Relaxed point defects in ZrRh2Cd (Fm-3m)

Each is one defect in a periodic cell, named by the atoms that it adds and removes. Nearby atoms may have rearranged, and its site needn't be the most stable one. Unless it was free, the lattice is the bulk crystal's, which may come from another functional.

One Rh vacancy (Cd16Rh31Zr16), relaxed in r2SCAN:
63
Lattice="-6.434 6.434 -6.434 6.434 6.434 -6.434 6.434 -6.434 -6.434" pbc="T T T"
Rh 4.843 4.843 -17.688
Zr 6.433 3.217 -16.084
Zr 3.217 6.433 -16.084
Rh 4.808 1.603 -14.459
Rh 1.603 4.808 -14.459
Rh 4.815 4.815 -14.466
Cd 6.439 3.221 -12.872
Cd 3.221 6.439 -12.872
Zr 6.433 6.433 -12.868
Zr 0.019 0.019 -12.849
Cd 3.168 0.049 -12.819
Cd 0.049 3.168 -12.819
Zr 3.198 3.198 -12.849
Rh 4.808 -1.591 -11.265
Rh 4.851 1.608 -11.259
Rh 8.042 1.608 -11.259
Rh 11.234 1.608 -11.259
Rh -1.591 4.808 -11.265
Rh 4.808 4.808 -11.254
Rh 1.608 4.851 -11.259
Rh 1.608 8.042 -11.259
Rh 1.608 11.234 -11.259
Zr 6.433 -3.216 -9.651
Cd 0.049 0.049 -9.7
Zr 3.198 0.019 -9.67
Zr 0.019 3.198 -9.67
Cd 3.168 3.168 -9.7
Zr -3.216 6.433 -9.651
Cd 6.43 6.43 -9.656
Cd 6.439 -0.004 -9.647
Zr 6.434 3.218 -9.65
Cd 9.646 3.221 -9.647
Cd -0.004 6.439 -9.647
Zr 3.218 6.434 -9.65
Cd 3.221 9.646 -9.647
Rh 1.603 -1.591 -8.06
Rh 4.815 -1.598 -8.053
Rh -1.591 1.603 -8.06
Rh 4.808 1.614 -8.06
Rh -1.598 4.815 -8.053
Rh 1.614 4.808 -8.06
Rh 4.843 -4.82 -8.025
Rh 1.608 1.608 -8.017
Rh 8.042 1.608 -8.042
Rh -4.82 4.843 -8.025
Rh 4.836 4.836 -8.032
Rh 1.608 8.042 -8.042
Zr 3.217 -3.216 -6.435
Cd 3.221 -0.004 -6.429
Zr 6.433 0 -6.435
Zr -3.216 3.217 -6.435
Cd -0.004 3.221 -6.429
Zr 3.218 3.218 -6.434
Cd 6.43 3.212 -6.438
Zr 0 6.433 -6.435
Cd 3.212 6.43 -6.438
Rh 1.608 -1.608 -4.825
Rh -1.608 1.608 -4.825
Rh 1.608 1.608 -4.825
Rh 4.825 1.608 -4.825
Rh 1.608 4.825 -4.825
Cd 3.221 3.221 -3.222
Rh 1.608 1.608 -1.634
